Relaxed surfaces of GdScSr12Bi10Cu12S36 (Pm)

Miller indices refer to the conventional cell with roughly a = 11.6 Å, b = 12.0 Å, c = 11.4 Å, beta = 90.2°. A slab's termination, or an adsorbate's site, needn't be the most stable one. Unless it was free, the lattice is the bulk crystal's, which may come from another functional.

A (011) slab (20 Bi, 24 Cu, 2 Gd, 72 S, 2 Sc and 24 Sr atoms, net moment 14 μB), relaxed in r2SCAN with the first 68 atoms held:
144
Lattice="11.6222 0 0 0.0445 16.6087 0 0 0 31.5037" pbc="T T F"
Bi 0.191 7.703 12.149
S 8.286 7.82 12.054
S 11.064 10.515 12.139
S 9.171 16.127 12.07
S 6.377 2.178 12.199
Bi 5.628 16.004 12.173
Sr 7.832 4.861 12.255
Sr 9.561 13.143 12.279
Cu 8.542 1.692 12.776
Cu 8.922 9.932 12.763
Cu 3.095 9.42 13.286
Cu 2.725 1.174 13.353
Sr 2.069 14.566 13.734
Sr 3.725 6.179 13.759
S 0.505 0.729 13.89
S 3.39 3.267 13.934
S 5.237 8.835 13.9
Bi 5.995 11.609 13.894
Sc 11.037 3.165 14.04
S 2.474 11.55 13.956
S 10.195 5.621 14.178
S 7.267 14.092 14.186
S 1.435 8.15 14.61
S 4.383 16.454 14.612
S 8.287 10.705 14.845
S 8.908 2.301 14.95
S 6.377 5.054 14.932
Bi 0.186 10.647 14.906
S 11.064 13.417 14.896
Gd 5.737 2.29 14.961
Sr 7.877 7.707 15.063
Sr 9.557 16.004 15.059
Cu 8.542 4.503 15.447
Cu 8.922 12.824 15.51
Cu 2.725 3.954 15.993
Cu 3.095 12.328 16.048
Sr 2.036 0.825 16.504
S 0.505 3.44 16.466
Sr 3.726 9.104 16.53
Bi 11.423 6.208 16.617
Bi 5.964 14.522 16.636
S 3.287 6.109 16.744
S 5.237 11.745 16.664
S 2.456 14.451 16.728
S 7.134 0.415 16.935
S 10.153 8.701 16.955
S 4.338 2.765 17.385
S 1.435 11.071 17.384
S 9.126 5.32 17.582
S 8.286 13.64 17.583
Bi 5.583 5.223 17.71
S 6.353 8.011 17.68
Bi 0.191 13.552 17.705
S 11.05 16.329 17.666
Sr 9.512 2.341 17.857
Sr 7.877 10.641 17.85
Cu 8.507 7.451 18.271
Cu 8.909 15.753 18.273
Cu 2.68 6.927 18.821
Cu 3.064 15.213 18.841
Sr 2.025 3.737 19.225
Sr 3.725 12.022 19.309
Bi 5.92 0.842 19.418
S 0.524 6.371 19.407
Bi 11.423 9.165 19.427
S 5.229 14.678 19.404
S 2.411 0.754 19.493
S 3.287 9.044 19.532
Cu 3.285 3.802 8.148
Cu 2.519 12.114 8.123
S 2.523 5.908 8.198
S 0.463 11.294 8.248
S 3.292 14.208 8.223
S 5.34 2.969 8.281
Sr 3.802 0.457 8.407
Sr 1.983 8.775 8.375
Bi 6.147 5.518 8.542
Bi 11.293 13.862 8.545
S 7.296 8.377 8.638
S 10.122 0.105 8.661
S 1.622 2.458 8.991
S 4.173 10.752 8.97
S 8.434 4.748 9.279
S 9.011 13.07 9.256
Bi 0.402 4.823 9.403
S 11.094 7.596 9.445
Bi 5.439 13.087 9.418
Cu 8.552 15.276 9.434
Cu 8.911 6.955 9.462
Sr 9.537 10.12 9.517
S 6.355 15.877 9.457
Sr 7.875 1.798 9.572
Cu 3.084 6.424 10.414
Cu 2.691 14.76 10.402
Bi 6.107 8.796 10.93
Bi 11.303 0.515 10.98
S 5.241 5.856 10.976
Sr 2.034 11.505 11.04
S 0.554 14.166 10.994
Sr 3.758 3.186 11.078
S 2.497 8.54 11.239
S 3.252 0.228 11.279
S 7.227 11.228 11.397
S 10.214 2.93 11.592
S 1.446 5.173 11.765
S 4.337 13.464 11.754
S 7.264 3.374 19.82
S 10.048 11.576 19.888
S 1.416 13.937 20.133
S 4.377 5.673 20.192
S 9.107 8.264 20.341
S 8.33 16.6 20.323
S 6.323 10.998 20.387
Sr 9.559 5.338 20.515
Bi 5.507 8.137 20.535
Sr 7.825 13.659 20.481
S 11.048 2.706 20.552
Bi 0.335 16.356 20.593
Cu 8.402 10.372 21.119
Cu 8.929 2.056 21.175
Sr 2.094 6.875 22.021
S 5.268 0.956 22.143
Cu 3.086 1.619 22.146
Sr 3.756 15.016 22.102
Bi 6.2 3.726 22.183
S 2.612 3.842 22.241
S 0.459 9.532 22.28
Sc 10.689 11.741 22.256
Cu 2.67 10.055 22.401
S 3.268 12.187 22.357
S 7.453 6.054 22.647
S 10.074 14.086 22.685
S 1.452 0.19 22.916
Gd 5.589 11.211 22.927
Bi 0.356 3.013 22.988
S 4.392 8.675 22.973
Sr 9.589 8.012 23.205
Sr 7.863 16.316 23.194
S 11.188 5.595 23.287
S 6.318 13.839 23.347
S 8.355 2.61 23.355
Cu 9.147 4.706 23.439
S 8.63 10.725 23.381
Cu 8.328 12.928 23.42

A (011) slab (20 Bi, 24 Cu, 2 Gd, 72 S, 2 Sc and 24 Sr atoms, net moment 14 μB), relaxed in r2SCAN with the first 68 atoms held:
144
Lattice="11.6222 0 0 0.0445 16.6087 0 0 0 31.4773" pbc="T T F"
S 8.286 4.911 11.997
S 9.171 13.199 11.996
Bi 0.191 4.822 12.119
S 11.05 7.6 12.08
Bi 5.628 13.102 12.124
S 6.397 15.891 12.094
Sr 7.877 1.912 12.264
Sr 9.557 10.22 12.271
Cu 8.909 7.023 12.687
Cu 8.552 15.33 12.685
Cu 2.725 14.807 13.235
Cu 3.064 6.484 13.255
Sr 2.069 11.617 13.639
Sr 3.725 3.292 13.724
Bi 11.423 0.436 13.841
S 5.229 5.949 13.818
Bi 5.964 8.721 13.832
S 0.568 14.25 13.821
S 3.287 0.315 13.946
S 2.456 8.633 13.907
S 7.267 11.19 14.137
S 10.195 2.903 14.302
S 1.425 5.247 14.556
S 4.36 13.539 14.57
S 8.286 7.82 14.761
S 11.064 10.515 14.847
S 9.171 16.127 14.777
S 6.377 2.178 14.907
Bi 0.191 7.703 14.856
Bi 5.628 16.004 14.881
Sr 7.832 4.861 14.963
Sr 9.561 13.143 14.986
Cu 8.542 1.692 15.484
Cu 8.922 9.932 15.47
Cu 3.095 9.42 15.993
Cu 2.725 1.174 16.061
Sr 2.069 14.566 16.442
Sr 3.725 6.179 16.466
S 0.505 0.729 16.598
S 3.39 3.267 16.641
S 5.237 8.835 16.607
Bi 5.995 11.609 16.601
Sc 11.037 3.165 16.748
S 2.474 11.55 16.663
S 10.195 5.621 16.885
S 7.267 14.092 16.894
S 1.435 8.15 17.317
S 4.383 16.454 17.319
S 6.377 5.054 17.64
Bi 0.186 10.647 17.613
S 8.287 10.705 17.553
S 11.064 13.417 17.604
Gd 5.737 2.29 17.669
S 8.908 2.301 17.657
Sr 7.877 7.707 17.77
Sr 9.557 16.004 17.767
Cu 8.542 4.503 18.154
Cu 8.922 12.824 18.218
Cu 2.725 3.954 18.701
Cu 3.095 12.328 18.756
Sr 2.036 0.825 19.212
S 0.505 3.44 19.174
Sr 3.726 9.104 19.238
Bi 11.423 6.208 19.325
Bi 5.964 14.522 19.344
S 5.237 11.745 19.371
S 2.456 14.451 19.435
S 3.287 6.109 19.451
Cu 3.346 0.945 8.08
S 3.347 11.411 8.119
S 5.388 0.055 8.234
S 2.56 3.048 8.156
S 0.482 8.611 8.237
Cu 2.592 9.351 8.159
Sr 1.978 5.975 8.295
Sr 3.853 14.188 8.316
Bi 6.169 2.608 8.505
S 10.379 13.361 8.538
S 7.318 5.47 8.579
Sc 11.147 10.913 8.794
S 4.201 7.897 8.888
S 1.705 16.201 8.882
S 8.447 1.821 9.246
S 8.927 10.048 9.167
Cu 8.536 12.23 9.213
Bi 0.425 1.929 9.336
Cu 8.941 4.03 9.346
S 11.115 4.703 9.365
Sr 9.575 7.203 9.435
Gd 5.494 10.201 9.407
S 6.405 12.899 9.361
Sr 8.002 15.42 9.501
Cu 3.153 3.606 10.325
Cu 2.762 11.747 10.301
S 5.263 2.947 10.949
Bi 6.115 5.882 10.868
Sr 3.762 0.292 11.006
Sr 2.049 8.602 11.007
S 0.567 11.249 11.027
Bi 11.413 14.06 10.988
S 2.488 5.656 11.173
S 3.31 13.94 11.175
S 7.153 8.364 11.342
S 10.252 16.561 11.343
S 1.466 2.276 11.715
S 4.312 10.648 11.761
S 7.141 0.506 19.731
S 10.122 8.778 19.745
S 4.378 2.744 20.117
S 1.409 11.035 20.119
S 8.316 13.733 20.247
S 9.091 5.408 20.258
Sr 9.556 2.455 20.492
S 6.34 8.113 20.534
Sr 7.838 10.761 20.464
S 11.056 16.416 20.487
Bi 5.464 5.168 20.594
Bi 0.272 13.447 20.569
Cu 8.479 7.494 21.102
Cu 8.949 15.783 21.107
Cu 3.067 15.284 21.786
Sr 2.067 3.847 21.907
S 0.492 6.358 22.037
Sr 3.717 12.143 22.008
S 5.266 14.678 22.028
Bi 6.082 0.9 22.087
Cu 2.662 7.007 22.125
Bi 11.218 9.161 22.08
S 2.551 0.87 22.204
S 3.18 9.198 22.268
S 7.401 3.201 22.537
S 9.973 11.506 22.528
S 1.477 13.904 22.839
Bi 0.275 0.098 22.941
S 4.283 5.581 22.899
Bi 5.468 8.421 22.984
Sr 9.607 5.196 23.127
Sr 7.77 13.511 23.11
S 11.128 2.675 23.22
S 8.307 16.379 23.241
S 9.07 8.058 23.289
S 6.26 10.986 23.27
Cu 9.068 1.851 23.38
Cu 8.315 10.159 23.387

A (101) slab (20 Bi, 24 Cu, 2 Gd, 72 S, 2 Sc and 24 Sr atoms, net moment 14.6 μB), relaxed in r2SCAN with the first 63 atoms held:
144
Lattice="12.0407 0 0 0 16.3396 0 0 0 31.6045" pbc="T T F"
S 1.87 6.394 12.276
S 10.171 6.394 12.276
S 6.02 6.46 12.37
Cu 0 11.712 13.04
S 0 3.132 13.07
S 3.996 3.261 13.055
S 8.045 3.261 13.055
Cu 4.026 11.713 13.059
Cu 8.015 11.713 13.059
Cu 1.917 4.321 13.333
Cu 10.124 4.321 13.333
Cu 6.02 4.354 13.303
S 2.006 12.826 13.285
S 10.034 12.826 13.285
S 6.02 12.851 13.312
S 0 9.597 13.941
S 4.019 9.586 13.949
S 8.022 9.586 13.949
Sr 0 14.679 14.527
Sr 3.986 6.566 14.622
Sr 8.055 6.566 14.622
Sr 3.997 14.699 14.612
Sr 8.044 14.699 14.612
Sr 0 6.581 14.653
S 1.984 0.644 14.799
S 6.02 0.63 14.75
S 10.057 0.644 14.799
Bi 4.019 2.539 15.598
Bi 8.022 2.539 15.598
Gd 0 2.448 15.726
S 2.013 4.449 15.768
S 10.028 4.449 15.768
S 6.02 4.476 15.762
Bi 6.02 10.395 15.837
Bi 1.987 10.412 15.861
Bi 10.054 10.412 15.861
S 6.02 7.844 16.503
S 2.008 7.864 16.499
S 10.033 7.864 16.499
S 6.02 13.556 16.696
S 1.875 13.601 16.802
S 10.166 13.601 16.802
Cu 6.02 16.002 16.84
Cu 1.938 15.965 16.852
Cu 10.102 15.965 16.852
Cu 0 8.136 17.644
Cu 4.015 8.087 17.639
Cu 8.026 8.087 17.639
S 0 10.563 17.778
S 4.006 10.557 17.787
S 8.034 10.557 17.787
S 0 0.173 17.934
S 4.001 16.237 17.965
S 8.04 16.237 17.965
Sc 0 14.115 18.529
S 0 3.357 18.647
Bi 3.981 13.679 18.637
Bi 8.06 13.679 18.637
S 4.019 3.313 18.729
S 8.022 3.313 18.729
Bi 2.019 5.279 18.872
Bi 6.02 5.27 18.908
Bi 10.021 5.279 18.872
Bi 1.551 2.591 7.882
Bi 10.49 2.591 7.882
Bi 6.02 2.443 8.102
S 1.962 0.099 8.543
S 10.079 0.099 8.543
S 6.02 5.431 8.468
S 6.02 16.157 8.499
S 1.908 5.449 8.631
S 10.132 5.449 8.631
Cu 1.955 7.66 8.938
Cu 6.02 7.678 8.89
Cu 10.086 7.66 8.938
Cu 4.005 0.014 9.471
Cu 8.035 0.014 9.471
Cu 0 16.056 9.459
S 3.999 8.25 9.606
S 8.042 8.25 9.606
S 0 8.333 9.654
S 4.159 2.62 9.819
S 7.881 2.62 9.819
S 0 3.01 9.979
Bi 4.015 5.594 10.322
Bi 8.026 5.594 10.322
Sc 0 5.864 10.411
S 4.016 11.646 10.587
S 8.024 11.646 10.587
S 0 11.653 10.586
Bi 2.025 13.524 10.8
Bi 10.015 13.524 10.8
Bi 6.02 13.574 10.823
Sr 6.02 9.431 11.582
Sr 2.016 9.465 11.597
Sr 10.025 9.465 11.597
S 0 15.439 11.636
S 4.001 15.441 11.624
S 8.04 15.441 11.624
Sr 2.003 1.36 11.748
Sr 10.038 1.36 11.748
Sr 6.02 1.366 11.828
S 0 7.222 19.719
S 4.019 7.245 19.74
S 8.022 7.245 19.74
Sr 2.005 9.466 19.822
Sr 10.036 9.466 19.822
Sr 6.02 9.483 19.857
Sr 6.02 1.201 20.005
Sr 2.017 1.262 20.018
Sr 10.024 1.262 20.018
S 1.872 14.419 20.411
S 10.169 14.419 20.411
S 6.02 14.44 20.488
S 0 11.249 20.977
S 3.986 11.294 21.191
S 8.055 11.294 21.191
Cu 1.872 12.416 21.543
Cu 10.169 12.416 21.543
S 2.008 4.55 21.605
S 6.02 4.549 21.636
S 10.033 4.55 21.605
Cu 6.02 12.398 21.55
Cu 4.019 3.341 21.738
Cu 8.021 3.341 21.738
Cu 0 3.392 21.761
S 4.008 1.141 22.135
S 8.033 1.141 22.135
S 0 1.205 22.133
Sr 0 6.576 22.454
Sr 4.003 6.577 22.467
Sr 8.038 6.577 22.467
Sr 3.981 14.699 22.585
Sr 8.06 14.699 22.585
Sr 0 14.809 22.648
S 6.02 8.733 23.055
S 1.978 8.733 23.171
S 10.063 8.733 23.171
Gd 0 10.73 23.469
Bi 4.009 10.684 23.651
Bi 8.031 10.684 23.651
S 1.957 12.674 23.887
S 6.02 12.733 23.925
S 10.084 12.674 23.887

A (111) slab (20 Bi, 24 Cu, 2 Gd, 72 S, 2 Sc and 24 Sr atoms, net moment 14 μB), relaxed in r2SCAN with the first 52 atoms held:
144
Lattice="16.3396 0 0 8.0411 14.5324 0 0 0 28.8037" pbc="T T F"
Cu 8.204 2.916 11.936
S 5.777 2.841 12.047
S 8.475 5.22 12.111
S 16.166 2.753 12.176
S 2.738 4.94 12.288
Cu 16.714 4.965 12.365
Bi 13.8 7.391 12.491
Sr 15.141 0.001 12.62
Cu 20.966 12.124 12.624
S 13.079 12.151 12.638
Sc 2.225 2.42 12.669
Sr 14.94 14.525 12.706
S 12.983 2.354 12.767
S 15.709 9.524 12.909
S 9.945 14.349 13.183
S 6.754 11.631 13.366
S 9.206 1.757 13.651
S 11.864 8.958 13.747
Bi 5.944 8.916 13.81
Sr 9.774 11.281 13.942
Sr 17.98 11.278 13.928
S 19.853 13.67 13.943
Cu 12.019 13.718 14.033
Bi 11.061 3.901 14.084
Cu 8.252 6.245 14.18
S 5.783 6.155 14.297
S 16.442 6.051 14.442
S 8.495 8.542 14.362
S 19.123 8.435 14.522
Cu 16.678 8.354 14.641
Bi 13.8 10.707 14.732
S 5.167 0.921 14.888
Cu 12.926 0.938 14.863
Sr 6.899 3.291 14.936
Sr 15.141 3.367 14.895
Bi 19 5.658 14.987
S 13.027 5.638 15.085
S 15.695 12.841 15.21
S 1.904 2.915 15.277
S 15.041 0.433 15.61
S 9.188 5.066 15.923
S 11.891 12.275 15.996
Sr 9.959 0.105 16.095
Bi 22.267 12.244 16.089
Sr 1.717 0.034 16.2
Cu 3.978 2.361 16.179
S 11.812 2.463 16.189
Bi 11.07 7.196 16.354
Cu 8.252 9.568 16.426
S 5.783 9.493 16.553
S 8.475 11.87 16.605
S 16.442 9.397 16.703
S 8.139 10.754 7.584
S 11.135 12.982 7.892
Sr 7.049 8.044 8.086
S 12.979 5.514 8.2
S 21.099 10.135 8.255
Cu 8.957 12.788 8.33
Sr 14.936 7.595 8.426
Bi 10.447 10.21 8.473
Bi 14.011 0.61 8.593
S 15.59 2.761 8.579
S 6.718 5.053 8.737
S 9.8 7.521 8.761
Cu 4.768 5.893 8.881
S 19.313 6.961 9.075
S 16.966 9.623 9.118
Sr 10.129 4.625 9.284
S 12.016 2.16 9.363
Cu 11.992 7.14 9.393
Bi 19.031 11.232 9.366
Bi 5.94 2.384 9.501
Sr 17.947 4.454 9.499
S 8.517 2.14 9.661
S 7.873 14.016 9.82
Cu 20.878 8.463 9.881
S 14.019 14.172 9.862
Cu 8.553 0.048 10.141
Cu 16.878 1.661 10.186
S 2.832 1.873 10.193
Sr 6.704 11.251 10.246
Gd 13.827 3.997 10.321
S 13.119 8.904 10.305
Bi 11.395 13.778 10.295
Sr 15.002 11.241 10.542
S 21.019 13.542 10.603
S 15.719 6.102 10.688
S 9.824 10.775 10.928
S 6.573 8.305 11.05
S 17.219 12.923 11.374
Bi 5.96 5.666 11.558
S 11.873 5.669 11.611
Sr 17.967 7.946 11.555
Bi 11.099 0.575 11.746
Sr 9.72 7.867 11.696
S 19.821 10.311 11.658
Cu 11.965 10.386 11.674
S 19.039 11.782 16.692
Cu 16.66 11.75 17.004
Sr 15.248 6.717 17.112
Gd 13.895 13.948 17.078
S 5.055 4.229 17.181
Cu 12.939 4.216 17.153
Bi 18.999 8.996 17.223
Sr 6.906 6.605 17.283
S 13.088 8.835 17.271
S 7.644 1.561 17.507
S 18.372 6.333 17.771
S 15.078 3.824 17.911
S 9.152 8.422 18.148
S 3.872 1.053 18.232
Sr 9.882 3.303 18.282
Sr 1.896 3.362 18.507
S 11.775 5.662 18.549
Bi 13.565 0.712 18.686
Cu 8.692 12.896 18.701
Cu 8.585 0.057 18.774
Bi 11.168 10.441 18.811
S 0.493 0.59 18.906
Cu 4.051 6.161 18.953
Sc 18.844 12.319 19.048
S 21.626 12.592 18.954
S 10.883 0.353 19.067
S 16.317 12.484 19.138
Sr 6.948 10.182 19.241
Cu 12.975 7.411 19.404
Sr 14.921 9.965 19.435
S 12.895 12.466 19.444
Bi 5.847 3.332 19.482
S 7.926 4.92 19.716
S 5.602 7.639 19.78
Cu 20.226 8.848 19.905
S 18.404 9.928 20.045
S 15.185 7.1 20.077
Bi 10.835 14.022 20.11
Bi 14.514 4.428 20.358
Sr 9.927 6.928 20.39
S 9.314 11.621 20.424
Cu 15.986 1.863 20.548
S 3.806 4.472 20.569
Sr 17.956 6.634 20.71
S 12.019 8.977 20.755
S 13.812 1.621 21.031
S 16.848 3.882 21.187

A (10-1) slab (20 Bi, 24 Cu, 2 Gd, 72 S, 2 Sc and 24 Sr atoms, net moment 14 μB), relaxed in r2SCAN with the first 63 atoms held:
144
Lattice="12.0407 0 0 0 16.2761 0 0 0 31.6648" pbc="T T F"
Bi 1.987 13.623 12.712
Bi 6.02 13.648 12.695
Bi 10.054 13.623 12.712
Gd 0 5.624 12.916
S 0 11.71 12.893
S 4.006 11.701 12.888
S 8.034 11.701 12.888
Bi 4.019 5.753 13.005
Bi 8.022 5.753 13.005
S 0 8.291 13.558
S 3.996 8.308 13.686
S 8.045 8.308 13.686
S 4.019 2.635 13.828
S 8.022 2.635 13.828
S 0 2.718 13.871
Cu 0 0.189 13.968
Cu 4.026 0.17 13.969
Cu 8.015 0.17 13.969
Cu 1.917 8.046 14.75
Cu 10.124 8.046 14.75
Cu 6.02 8.077 14.784
S 2.013 5.614 14.917
S 6.02 5.62 14.944
S 10.028 5.614 14.917
S 2.006 16.238 15.085
S 6.02 16.211 15.11
S 10.034 16.238 15.085
Bi 2.019 2.523 15.796
Bi 6.02 2.487 15.788
Bi 10.021 2.523 15.796
S 1.875 12.733 15.916
S 10.166 12.733 15.916
S 6.02 12.839 15.869
Bi 3.981 10.9 16.023
Bi 8.06 10.9 16.023
Sc 0 11.015 16.457
S 1.87 9.136 16.807
S 10.171 9.136 16.807
S 6.02 9.044 16.874
Sr 0 6.762 17.032
Sr 3.986 6.793 17.016
Sr 8.055 6.793 17.016
Sr 3.997 14.941 16.979
Sr 8.044 14.941 16.979
Sr 0 15.025 16.957
S 0 1.711 17.664
S 4.014 1.681 17.683
S 8.027 1.681 17.683
S 2.008 4.937 18.344
S 6.02 4.932 18.324
S 10.033 4.937 18.344
Cu 1.938 12.721 18.28
Cu 6.02 12.734 18.317
Cu 10.102 12.721 18.28
Cu 0 3.797 18.633
Cu 4.015 3.8 18.584
Cu 8.026 3.8 18.584
S 4.001 11.613 18.57
S 8.04 11.613 18.57
S 0 11.648 18.845
S 1.984 14.79 19.266
S 6.02 14.838 19.252
S 10.057 14.79 19.266
S 1.83 4.588 7.731
S 10.211 4.588 7.731
S 6.02 4.806 7.681
Bi 3.96 2.735 7.947
Bi 8.081 2.735 7.947
Sc 0 2.849 8.378
S 6.02 0.788 8.524
S 1.888 0.922 8.525
S 10.153 0.922 8.525
Sr 0 6.873 8.947
Sr 4.011 6.78 8.984
Sr 8.03 6.78 8.984
Sr 0 14.962 9.148
Sr 3.998 14.968 9.147
Sr 8.043 14.968 9.147
S 3.998 9.541 9.488
S 8.042 9.541 9.488
S 0 9.594 9.458
Cu 4.013 11.736 9.884
Cu 8.028 11.736 9.884
Cu 0 11.77 9.922
S 6.02 12.941 9.993
S 2.01 12.954 10.019
S 10.031 12.954 10.019
Cu 1.9 4.474 10.063
Cu 6.02 4.477 10.051
Cu 10.14 4.474 10.063
S 4.001 3.348 10.406
S 8.039 3.348 10.406
S 0 3.394 10.724
S 1.981 6.489 11.106
S 6.02 6.518 11.112
S 10.06 6.489 11.106
Sr 1.982 9.599 11.621
Sr 6.02 9.595 11.597
Sr 10.059 9.599 11.621
Sr 6.02 1.559 11.742
Sr 2.023 1.539 11.807
Sr 10.018 1.539 11.807
S 0 15.617 11.879
S 4.023 15.611 11.869
S 8.018 15.611 11.869
Sr 6.02 9.705 19.782
Sr 2.024 9.677 19.858
Sr 10.017 9.677 19.858
S 0 7.519 19.972
S 4.022 7.511 19.967
S 8.019 7.511 19.967
Sr 1.998 1.528 20.058
Sr 6.02 1.514 20.052
Sr 10.043 1.528 20.058
Bi 2.009 5.604 20.841
Bi 6.02 5.594 20.818
Bi 10.032 5.604 20.841
S 0 3.741 21.069
S 4.01 3.717 21.056
S 8.03 3.717 21.056
Gd 0 13.933 21.086
Bi 4.054 14.045 21.313
Bi 7.987 14.045 21.313
S 0 0.321 21.917
S 4.076 10.979 21.919
S 7.965 10.979 21.919
S 3.996 0.343 22.045
S 8.045 0.343 22.045
S 0 11.076 21.998
Cu 4.024 8.048 22.199
Cu 8.017 8.048 22.199
Cu 0 8.065 22.192
Cu 1.951 15.914 22.665
Cu 10.09 15.914 22.665
Cu 6.02 16.005 22.757
S 2.013 13.676 23.025
S 10.027 13.676 23.025
S 6.02 8.126 23.241
S 2.007 8.247 23.179
S 10.034 8.247 23.179
S 6.02 13.744 23.182
Bi 6.02 10.673 23.619
Bi 2.057 10.812 23.605
Bi 9.983 10.812 23.605
